Relaxed structures from a DFT study of an adlayer of NO on Al/Ni-terminated NiAl(110)

They can include metastable forms and reference structures, such as a clean host or a free molecule. Learned potentials proposed many of the starting structures, and made any amorphous part.

A slab (Al32N13Ni32O13), relaxed in rev-vdW-DF2 with the first 32 atoms held:
90
Lattice="9.9787 0 0 -3.3262 9.408 0 0 0 22.5" pbc="T T F"
Ni 0 0 6
Al 2.495 0 6
Ni 4.989 0 6
Al 7.484 0 6
Al -0.832 2.352 6
Ni 1.663 2.352 6
Al 4.158 2.352 6
Ni 6.652 2.352 6
Ni -1.663 4.704 6
Al 0.832 4.704 6
Ni 3.326 4.704 6
Al 5.821 4.704 6
Al -2.495 7.056 6
Ni 0 7.056 6
Al 2.495 7.056 6
Ni 4.989 7.056 6
Al 0.832 1.176 8.037
Ni 3.326 1.176 8.037
Al 5.821 1.176 8.037
Ni 8.316 1.176 8.037
Ni 0 3.528 8.037
Al 2.495 3.528 8.037
Ni 4.989 3.528 8.037
Al 7.484 3.528 8.037
Al -0.832 5.88 8.037
Ni 1.663 5.88 8.037
Al 4.158 5.88 8.037
Ni 6.653 5.88 8.037
Ni -1.663 8.232 8.037
Al 0.832 8.232 8.037
Ni 3.326 8.232 8.037
Al 5.821 8.232 8.037
Al 4.165 2.362 10.044
Al 0.831 4.693 10.044
Al 5.804 4.672 9.991
Al -0.836 9.4 10.016
Al 4.135 9.379 9.986
Ni 4.988 0.028 10.133
Ni 9.951 0.002 10.1
Ni 1.665 2.332 10.142
Ni 6.683 2.346 10.113
Al -0.811 2.38 10.065
Ni 3.322 4.725 10.13
Ni 8.298 4.716 10.121
Ni 5.012 7.044 10.114
Al -2.466 7.078 10.056
Al 2.489 7.074 10.07
Ni 0.019 7.053 10.153
Ni 8.226 1.068 11.938
Ni 6.57 5.773 11.936
Al 0.773 1.119 12.087
Ni 3.23 1.088 12.106
Al 5.73 1.324 12.101
Al 2.602 3.447 12.056
Al 7.557 3.493 12.146
Ni 5.002 3.655 12.116
Ni 1.62 5.79 12.121
Al -0.875 5.86 12.127
Al 4.072 6.016 12.114
Al 5.887 8.183 12.109
Ni -1.547 8.29 12.127
Al 0.883 8.264 12.11
Ni 3.373 8.375 12.115
Ni 0.081 3.568 12.176
N 6.214 2.852 13.434
N 4.562 7.594 13.446
N -2.847 8.974 13.428
N 5.74 0.023 13.496
N -1.179 4.352 13.465
N 1.843 4.453 13.487
N 4.261 4.72 13.523
N 1.478 7.09 13.51
N -0.842 7.192 13.536
N 0.649 2.298 13.56
N 8.219 1.105 13.67
N 6.666 5.914 13.664
N 3.159 1.132 13.828
O 6.088 2.867 14.662
O -1.079 4.288 14.693
O 1.69 4.537 14.677
O 4.332 4.624 14.722
O 1.638 7.035 14.693
O -0.93 7.281 14.738
O 4.46 7.639 14.671
O -2.777 8.93 14.658
O 2.487 9.344 14.704
O 8.118 0.931 14.805
O 0.576 2.391 14.751
O 6.6 5.783 14.807
O 2.945 0.942 14.95

A slab (Al32N14Ni32O14), relaxed in rev-vdW-DF2 with the first 32 atoms held:
92
Lattice="9.9787 0 0 -3.3262 9.408 0 0 0 22.5" pbc="T T F"
Ni 0 0 6
Al 2.495 0 6
Ni 4.989 0 6
Al 7.484 0 6
Al -0.832 2.352 6
Ni 1.663 2.352 6
Al 4.158 2.352 6
Ni 6.652 2.352 6
Ni -1.663 4.704 6
Al 0.832 4.704 6
Ni 3.326 4.704 6
Al 5.821 4.704 6
Al -2.495 7.056 6
Ni 0 7.056 6
Al 2.495 7.056 6
Ni 4.989 7.056 6
Al 0.832 1.176 8.037
Ni 3.326 1.176 8.037
Al 5.821 1.176 8.037
Ni 8.316 1.176 8.037
Ni 0 3.528 8.037
Al 2.495 3.528 8.037
Ni 4.989 3.528 8.037
Al 7.484 3.528 8.037
Al -0.832 5.88 8.037
Ni 1.663 5.88 8.037
Al 4.158 5.88 8.037
Ni 6.653 5.88 8.037
Ni -1.663 8.232 8.037
Al 0.832 8.232 8.037
Ni 3.326 8.232 8.037
Al 5.821 8.232 8.037
Al 0.824 4.686 10.033
Al 5.801 4.675 9.994
Al -0.839 9.39 10.033
Al 4.138 9.379 9.994
Ni 4.992 0.005 10.135
Ni 6.688 2.34 10.11
Al -0.795 2.384 10.056
Al 4.173 2.356 10.053
Ni 3.329 4.709 10.134
Ni 8.273 4.696 10.101
Ni 5.024 7.044 10.11
Al -2.458 7.088 10.056
Al 2.51 7.059 10.053
Ni 6.61 9.4 10.101
Ni 1.694 2.371 10.156
Ni 0.031 7.075 10.156
Ni 8.292 1.093 11.928
Ni 6.629 5.797 11.928
Al 0.82 1.112 12.014
Al -0.843 5.816 12.014
Ni 3.277 1.054 12.111
Al 5.745 1.321 12.085
Al 2.624 3.487 12.091
Al 7.538 3.475 12.128
Ni 5.048 3.687 12.138
Ni 1.614 5.758 12.111
Al 4.082 6.024 12.085
Al 0.96 8.191 12.091
Al 5.874 8.179 12.129
Ni 3.384 8.391 12.138
Ni 0.122 3.545 12.315
Ni -1.541 8.248 12.316
N 6.189 2.809 13.45
N 5.844 0.063 13.517
N 3.252 2.332 13.517
N 1.557 4.379 13.476
N 4.18 4.767 13.516
N 1.589 7.037 13.517
N 4.526 7.513 13.45
N -0.106 9.083 13.476
N -1.239 3.956 13.583
N -2.903 8.66 13.583
N 8.318 1.084 13.668
N 0.691 1.999 13.654
N 6.654 5.787 13.668
N -0.973 6.704 13.654
O 3.375 2.285 14.701
O 6.079 2.851 14.675
O 1.503 4.463 14.679
O 4.204 4.694 14.715
O 1.713 6.99 14.701
O 4.415 7.555 14.676
O -0.16 9.167 14.68
O 2.543 9.398 14.716
O 8.257 1.032 14.819
O 0.691 2.093 14.84
O -1.158 3.955 14.789
O 6.593 5.734 14.82
O -0.973 6.798 14.84
O -2.822 8.659 14.789

A slab (Al32N14Ni32O14), relaxed in rev-vdW-DF2 with the first 32 atoms held:
92
Lattice="9.9787 0 0 -3.3262 9.408 0 0 0 22.5" pbc="T T F"
Ni 0 0 6
Al 2.495 0 6
Ni 4.989 0 6
Al 7.484 0 6
Al -0.832 2.352 6
Ni 1.663 2.352 6
Al 4.158 2.352 6
Ni 6.652 2.352 6
Ni -1.663 4.704 6
Al 0.832 4.704 6
Ni 3.326 4.704 6
Al 5.821 4.704 6
Al -2.495 7.056 6
Ni 0 7.056 6
Al 2.495 7.056 6
Ni 4.989 7.056 6
Al 0.832 1.176 8.037
Ni 3.326 1.176 8.037
Al 5.821 1.176 8.037
Ni 8.316 1.176 8.037
Ni 0 3.528 8.037
Al 2.495 3.528 8.037
Ni 4.989 3.528 8.037
Al 7.484 3.528 8.037
Al -0.832 5.88 8.037
Ni 1.663 5.88 8.037
Al 4.158 5.88 8.037
Ni 6.653 5.88 8.037
Ni -1.663 8.232 8.037
Al 0.832 8.232 8.037
Ni 3.326 8.232 8.037
Al 5.821 8.232 8.037
Al 0.825 4.685 10.033
Al 5.801 4.674 9.994
Al -0.838 9.389 10.033
Al 4.138 9.378 9.994
Ni 4.993 0.003 10.134
Ni 6.689 2.339 10.11
Al -0.794 2.384 10.056
Al 4.173 2.354 10.053
Ni 3.329 4.707 10.134
Ni 8.274 4.696 10.1
Ni 5.026 7.043 10.11
Al -2.457 7.088 10.057
Al 2.51 7.059 10.053
Ni 6.611 9.4 10.1
Ni 1.694 2.37 10.156
Ni 0.031 7.074 10.157
Ni 8.292 1.089 11.928
Ni 6.629 5.794 11.928
Al 0.821 1.109 12.014
Al -0.842 5.813 12.015
Ni 3.279 1.054 12.111
Al 5.746 1.319 12.084
Al 2.624 3.485 12.09
Al 7.539 3.474 12.128
Ni 5.049 3.684 12.137
Ni 1.616 5.758 12.111
Al 4.083 6.023 12.084
Al 0.962 8.189 12.091
Al 5.876 8.177 12.127
Ni 3.386 8.389 12.137
Ni 0.123 3.541 12.315
Ni -1.54 8.245 12.316
N 6.192 2.809 13.45
N 4.529 7.512 13.45
N 5.845 0.063 13.516
N 3.252 2.332 13.517
N 1.557 4.378 13.476
N 4.182 4.767 13.516
N 1.587 7.035 13.518
N -0.107 9.083 13.476
N -1.238 3.957 13.582
N -2.901 8.659 13.582
N 8.319 1.08 13.668
N 0.695 1.997 13.654
N 6.655 5.785 13.668
N -0.967 6.702 13.655
O 3.375 2.285 14.701
O 6.081 2.85 14.675
O 1.503 4.462 14.679
O 4.207 4.694 14.715
O 1.712 6.988 14.702
O 4.418 7.554 14.675
O -0.161 9.167 14.679
O 2.543 9.398 14.715
O 8.256 1.023 14.818
O 0.694 2.091 14.84
O -1.157 3.954 14.788
O 6.592 5.73 14.818
O -0.969 6.795 14.841
O -2.821 8.656 14.788

A slab (Al32N14Ni32O14), relaxed in rev-vdW-DF2 with the first 32 atoms held:
92
Lattice="9.9787 0 0 -3.3262 9.408 0 0 0 22.5" pbc="T T F"
Ni 0 0 6
Al 2.495 0 6
Ni 4.989 0 6
Al 7.484 0 6
Al -0.832 2.352 6
Ni 1.663 2.352 6
Al 4.158 2.352 6
Ni 6.652 2.352 6
Ni -1.663 4.704 6
Al 0.832 4.704 6
Ni 3.326 4.704 6
Al 5.821 4.704 6
Al -2.495 7.056 6
Ni 0 7.056 6
Al 2.495 7.056 6
Ni 4.989 7.056 6
Al 0.832 1.176 8.037
Ni 3.326 1.176 8.037
Al 5.821 1.176 8.037
Ni 8.316 1.176 8.037
Ni 0 3.528 8.037
Al 2.495 3.528 8.037
Ni 4.989 3.528 8.037
Al 7.484 3.528 8.037
Al -0.832 5.88 8.037
Ni 1.663 5.88 8.037
Al 4.158 5.88 8.037
Ni 6.653 5.88 8.037
Ni -1.663 8.232 8.037
Al 0.832 8.232 8.037
Ni 3.326 8.232 8.037
Al 5.821 8.232 8.037
Al 0.825 4.685 10.033
Al 5.801 4.674 9.994
Al -0.839 9.389 10.033
Al 4.138 9.378 9.994
Ni 4.992 0.004 10.135
Ni 6.688 2.34 10.11
Al -0.795 2.384 10.056
Al 4.173 2.355 10.052
Ni 3.329 4.708 10.134
Ni 8.273 4.697 10.1
Ni 5.025 7.044 10.11
Al -2.458 7.088 10.056
Al 2.509 7.059 10.052
Ni 6.61 9.401 10.1
Ni 1.694 2.369 10.157
Ni 0.03 7.074 10.157
Ni 8.291 1.092 11.928
Ni 6.629 5.797 11.928
Al 0.821 1.107 12.016
Al -0.842 5.81 12.016
Ni 3.279 1.057 12.111
Al 5.746 1.32 12.084
Al 2.622 3.487 12.09
Al 7.537 3.476 12.127
Ni 5.046 3.685 12.138
Ni 1.616 5.76 12.11
Al 4.083 6.024 12.084
Al 0.959 8.191 12.09
Al 5.874 8.18 12.127
Ni 3.383 8.389 12.138
Ni 0.122 3.538 12.315
Ni -1.541 8.242 12.315
N 6.191 2.811 13.45
N 4.528 7.515 13.45
N 5.844 0.065 13.517
N 3.25 2.334 13.517
N 1.556 4.382 13.475
N 4.18 4.769 13.517
N 1.588 7.038 13.516
N -0.106 9.087 13.475
N -1.24 3.965 13.579
N -2.903 8.668 13.58
N 8.313 1.087 13.667
N 0.691 2.004 13.651
N 6.65 5.789 13.667
N -0.972 6.709 13.65
O 3.373 2.287 14.701
O 6.081 2.853 14.675
O 1.501 4.466 14.678
O 4.204 4.696 14.716
O 1.711 6.99 14.701
O 4.417 7.557 14.675
O -0.161 9.17 14.678
O 2.542 9.4 14.716
O 8.251 1.031 14.818
O 0.69 2.096 14.838
O -1.159 3.962 14.786
O 6.588 5.733 14.818
O -0.973 6.8 14.837
O -2.822 8.665 14.786

A slab (Al32N16Ni32O16), relaxed in rev-vdW-DF2 with the first 32 atoms held:
96
Lattice="9.9787 0 0 -3.3262 9.408 0 0 0 22.5" pbc="T T F"
Ni 0 0 6
Al 2.495 0 6
Ni 4.989 0 6
Al 7.484 0 6
Al -0.832 2.352 6
Ni 1.663 2.352 6
Al 4.158 2.352 6
Ni 6.652 2.352 6
Ni -1.663 4.704 6
Al 0.832 4.704 6
Ni 3.326 4.704 6
Al 5.821 4.704 6
Al -2.495 7.056 6
Ni 0 7.056 6
Al 2.495 7.056 6
Ni 4.989 7.056 6
Al 0.832 1.176 8.037
Ni 3.326 1.176 8.037
Al 5.821 1.176 8.037
Ni 8.316 1.176 8.037
Ni 0 3.528 8.037
Al 2.495 3.528 8.037
Ni 4.989 3.528 8.037
Al 7.484 3.528 8.037
Al -0.832 5.88 8.037
Ni 1.663 5.88 8.037
Al 4.158 5.88 8.037
Ni 6.653 5.88 8.037
Ni -1.663 8.232 8.037
Al 0.832 8.232 8.037
Ni 3.326 8.232 8.037
Al 5.821 8.232 8.037
Al -0.831 2.352 10.017
Al 4.158 2.352 10.017
Al -2.494 7.056 10.017
Al 2.495 7.056 10.017
Ni 0.001 0.015 10.116
Ni 4.991 0.015 10.116
Ni 1.65 2.346 10.116
Ni 6.639 2.346 10.116
Ni -1.662 4.719 10.116
Al 0.847 4.693 10.053
Ni 3.328 4.719 10.116
Al 5.837 4.693 10.053
Ni -0.013 7.05 10.116
Ni 4.976 7.05 10.116
Al -0.816 9.397 10.053
Al 4.173 9.397 10.053
Al 1.008 1.051 12.098
Al 5.997 1.051 12.098
Ni 3.496 1.231 12.14
Ni 8.486 1.231 12.14
Ni 0.005 3.349 12.14
Ni 4.994 3.349 12.141
Al 2.514 3.514 12.062
Al 7.503 3.514 12.062
Al -0.654 5.755 12.098
Al 4.335 5.755 12.098
Ni 1.834 5.935 12.14
Ni 6.823 5.935 12.14
Ni -1.658 8.053 12.14
Ni 3.331 8.053 12.14
Al 0.851 8.218 12.062
Al 5.84 8.218 12.062
N -0.181 1.892 13.448
N 4.808 1.892 13.448
N 2.215 2.022 13.428
N 7.204 2.022 13.428
N -1.169 4.293 13.428
N 1.354 4.334 13.39
N 3.82 4.293 13.428
N 6.343 4.334 13.39
N -1.843 6.596 13.448
N 3.146 6.596 13.448
N 0.553 6.726 13.428
N 5.543 6.727 13.428
N -2.831 8.997 13.428
N -0.309 9.038 13.39
N 2.158 8.997 13.428
N 4.68 9.038 13.39
O -0.22 1.919 14.643
O 4.77 1.919 14.643
O 2.267 2.007 14.635
O 7.257 2.007 14.635
O -1.138 4.249 14.635
O 3.852 4.249 14.635
O 1.316 4.361 14.587
O 6.305 4.361 14.587
O -1.881 6.623 14.643
O 3.108 6.623 14.643
O 0.605 6.711 14.635
O 5.595 6.711 14.635
O -2.8 8.953 14.635
O 2.19 8.953 14.636
O -0.347 9.065 14.587
O 4.642 9.065 14.587

A slab (Al32N16Ni32O16), relaxed in rev-vdW-DF2 with the first 32 atoms held:
96
Lattice="9.9787 0 0 -3.3262 9.408 0 0 0 22.5" pbc="T T F"
Ni 0 0 6
Al 2.495 0 6
Ni 4.989 0 6
Al 7.484 0 6
Al -0.832 2.352 6
Ni 1.663 2.352 6
Al 4.158 2.352 6
Ni 6.652 2.352 6
Ni -1.663 4.704 6
Al 0.832 4.704 6
Ni 3.326 4.704 6
Al 5.821 4.704 6
Al -2.495 7.056 6
Ni 0 7.056 6
Al 2.495 7.056 6
Ni 4.989 7.056 6
Al 0.832 1.176 8.037
Ni 3.326 1.176 8.037
Al 5.821 1.176 8.037
Ni 8.316 1.176 8.037
Ni 0 3.528 8.037
Al 2.495 3.528 8.037
Ni 4.989 3.528 8.037
Al 7.484 3.528 8.037
Al -0.832 5.88 8.037
Ni 1.663 5.88 8.037
Al 4.158 5.88 8.037
Ni 6.653 5.88 8.037
Ni -1.663 8.232 8.037
Al 0.832 8.232 8.037
Ni 3.326 8.232 8.037
Al 5.821 8.232 8.037
Al 0.821 4.685 10.002
Al 5.811 4.684 10.002
Al -2.486 7.075 9.996
Al 2.503 7.075 9.996
Al 2.485 0.004 10.085
Al 7.473 0.004 10.085
Al -0.821 2.349 10.075
Al 4.17 2.349 10.076
Ni 3.298 4.679 10.058
Ni 8.289 4.679 10.061
Ni 0.023 7.083 10.064
Ni 5.012 7.083 10.061
Ni 4.985 0.002 10.193
Ni 9.974 0.003 10.191
Ni 1.667 2.347 10.187
Ni 6.657 2.347 10.189
Al -0.823 5.87 11.959
Ni 1.668 5.894 11.969
Al 4.166 5.871 11.956
Ni 6.655 5.895 11.969
Al 0.853 1.164 12.133
Al 5.842 1.165 12.134
Al 2.572 3.571 12.097
Al 7.56 3.573 12.1
Al 0.72 8.2 12.104
Al 5.71 8.201 12.101
Ni 3.351 1.198 12.18
Ni 8.341 1.199 12.18
Ni 0.07 3.609 12.177
Ni 5.059 3.61 12.177
Ni -1.77 8.103 12.182
Ni 3.22 8.103 12.182
N -1.175 4.624 13.426
N 1.407 4.587 13.376
N 3.815 4.624 13.422
N 6.399 4.585 13.377
N -0.498 7.119 13.431
N 4.49 7.12 13.429
N 1.902 7.185 13.389
N 6.892 7.186 13.389
N 4.045 0.048 13.573
N 9.034 0.047 13.571
N 1.453 0.052 13.583
N 6.441 0.052 13.583
N 0.233 2.284 13.582
N 2.617 2.308 13.573
N 5.223 2.283 13.584
N 7.606 2.307 13.573
O -1.128 4.652 14.634
O 1.353 4.679 14.571
O 3.862 4.651 14.63
O 6.342 4.679 14.572
O -0.55 7.09 14.638
O 1.955 7.088 14.582
O 4.438 7.09 14.636
O 6.943 7.09 14.582
O 3.984 0.071 14.764
O 8.974 0.067 14.762
O 2.687 2.289 14.762
O 7.677 2.288 14.762
O 0.152 2.379 14.762
O 5.141 2.38 14.764
O -1.804 9.362 14.763
O 3.185 9.363 14.764

A slab (Al32N16Ni32O16), relaxed in rev-vdW-DF2 with the first 32 atoms held:
96
Lattice="9.9787 0 0 -3.3262 9.408 0 0 0 22.5" pbc="T T F"
Ni 0 0 6
Al 2.495 0 6
Ni 4.989 0 6
Al 7.484 0 6
Al -0.832 2.352 6
Ni 1.663 2.352 6
Al 4.158 2.352 6
Ni 6.652 2.352 6
Ni -1.663 4.704 6
Al 0.832 4.704 6
Ni 3.326 4.704 6
Al 5.821 4.704 6
Al -2.495 7.056 6
Ni 0 7.056 6
Al 2.495 7.056 6
Ni 4.989 7.056 6
Al 0.832 1.176 8.037
Ni 3.326 1.176 8.037
Al 5.821 1.176 8.037
Ni 8.316 1.176 8.037
Ni 0 3.528 8.037
Al 2.495 3.528 8.037
Ni 4.989 3.528 8.037
Al 7.484 3.528 8.037
Al -0.832 5.88 8.037
Ni 1.663 5.88 8.037
Al 4.158 5.88 8.037
Ni 6.653 5.88 8.037
Ni -1.663 8.232 8.037
Al 0.832 8.232 8.037
Ni 3.326 8.232 8.037
Al 5.821 8.232 8.037
Al 0.822 4.685 9.999
Al 5.812 4.685 9.999
Al -2.485 7.075 9.999
Al 2.504 7.075 9.999
Al 2.484 0.003 10.081
Al 7.473 0.004 10.081
Al -0.821 2.349 10.081
Al 4.169 2.349 10.081
Ni 3.301 4.678 10.061
Ni 8.291 4.678 10.06
Ni 0.025 7.082 10.061
Ni 5.015 7.082 10.06
Ni 4.985 0.003 10.19
Ni 9.975 0.003 10.19
Ni 1.668 2.349 10.19
Ni 6.657 2.349 10.189
Al -0.832 5.88 11.957
Ni 1.663 5.88 11.969
Al 4.157 5.881 11.956
Ni 6.652 5.88 11.969
Al 0.831 1.177 12.132
Al 5.82 1.177 12.132
Al 2.59 3.565 12.1
Al 7.579 3.565 12.1
Al 0.739 8.195 12.101
Al 5.727 8.194 12.1
Ni 3.325 1.174 12.18
Ni 8.314 1.175 12.182
Ni 0.09 3.636 12.18
Ni 5.081 3.638 12.179
Ni -1.753 8.126 12.18
Ni 3.237 8.127 12.179
N -1.169 4.633 13.427
N 1.417 4.58 13.383
N 3.82 4.634 13.426
N 6.407 4.58 13.383
N -0.494 7.127 13.427
N 4.495 7.128 13.426
N 1.909 7.18 13.383
N 6.899 7.18 13.382
N 4.039 0.046 13.572
N 9.03 0.046 13.573
N 1.442 0.062 13.582
N 6.432 0.062 13.582
N 0.219 2.291 13.582
N 2.612 2.306 13.573
N 5.209 2.292 13.581
N 7.599 2.306 13.572
O -1.119 4.662 14.635
O 1.363 4.675 14.577
O 3.87 4.664 14.634
O 6.353 4.674 14.577
O -0.543 7.098 14.635
O 1.964 7.086 14.578
O 4.446 7.1 14.634
O 6.953 7.085 14.577
O 3.974 0.066 14.763
O 8.965 0.067 14.763
O 2.676 2.285 14.763
O 7.664 2.285 14.762
O 0.143 2.386 14.762
O 5.134 2.388 14.761
O -1.808 9.374 14.762
O 3.182 9.375 14.762

A slab (Al32N16Ni32O16), relaxed in rev-vdW-DF2 with the first 32 atoms held:
96
Lattice="9.9787 0 0 -3.3262 9.408 0 0 0 22.5" pbc="T T F"
Ni 0 0 6
Al 2.495 0 6
Ni 4.989 0 6
Al 7.484 0 6
Al -0.832 2.352 6
Ni 1.663 2.352 6
Al 4.158 2.352 6
Ni 6.652 2.352 6
Ni -1.663 4.704 6
Al 0.832 4.704 6
Ni 3.326 4.704 6
Al 5.821 4.704 6
Al -2.495 7.056 6
Ni 0 7.056 6
Al 2.495 7.056 6
Ni 4.989 7.056 6
Al 0.832 1.176 8.037
Ni 3.326 1.176 8.037
Al 5.821 1.176 8.037
Ni 8.316 1.176 8.037
Ni 0 3.528 8.037
Al 2.495 3.528 8.037
Ni 4.989 3.528 8.037
Al 7.484 3.528 8.037
Al -0.832 5.88 8.037
Ni 1.663 5.88 8.037
Al 4.158 5.88 8.037
Ni 6.653 5.88 8.037
Ni -1.663 8.232 8.037
Al 0.832 8.232 8.037
Ni 3.326 8.232 8.037
Al 5.821 8.232 8.037
Al 4.148 2.333 10
Al 9.137 2.333 10
Al 0.84 4.722 9.998
Al 5.829 4.723 9.998
Ni 1.637 2.326 10.06
Ni 6.626 2.326 10.06
Ni -1.639 4.732 10.061
Ni 3.35 4.731 10.061
Al 2.484 7.06 10.083
Al 7.473 7.06 10.083
Al -0.82 9.405 10.079
Al 4.169 9.405 10.079
Ni -0.005 7.058 10.191
Ni 4.984 7.059 10.19
Ni -3.322 9.405 10.19
Ni 1.667 9.405 10.19
Ni 0 3.532 11.969
Al 2.498 3.525 11.956
Ni 4.99 3.533 11.969
Al 7.487 3.525 11.956
Al 0.92 1.216 12.101
Al 5.91 1.216 12.1
Al -0.932 5.845 12.102
Al 4.057 5.845 12.101
Al 0.839 8.228 12.133
Al 5.828 8.228 12.133
Ni 3.409 1.273 12.178
Ni 8.399 1.275 12.178
Ni 1.566 5.763 12.179
Ni 6.556 5.764 12.179
Ni -1.655 8.24 12.181
Ni 3.335 8.241 12.181
N -0.25 2.229 13.381
N 4.739 2.229 13.38
N 2.155 2.278 13.425
N 7.144 2.279 13.425
N 0.242 4.83 13.385
N 2.829 4.773 13.428
N 5.232 4.83 13.384
N 7.819 4.773 13.428
N -0.949 7.102 13.573
N 1.444 7.114 13.582
N 4.04 7.102 13.572
N 6.433 7.115 13.582
N 0.223 9.344 13.582
N 5.212 9.345 13.582
N -2.378 9.362 13.574
N 2.612 9.362 13.573
O -0.305 2.324 14.575
O 2.204 2.307 14.633
O 4.683 2.324 14.574
O 7.194 2.307 14.633
O 0.295 4.735 14.579
O 2.779 4.743 14.635
O 5.285 4.735 14.578
O 7.768 4.744 14.635
O 3.471 0.032 14.762
O 8.46 0.032 14.762
O 1.518 7.017 14.762
O 6.507 7.018 14.762
O -1.013 7.123 14.764
O 3.977 7.123 14.763
O -2.311 9.341 14.764
O 2.678 9.342 14.763
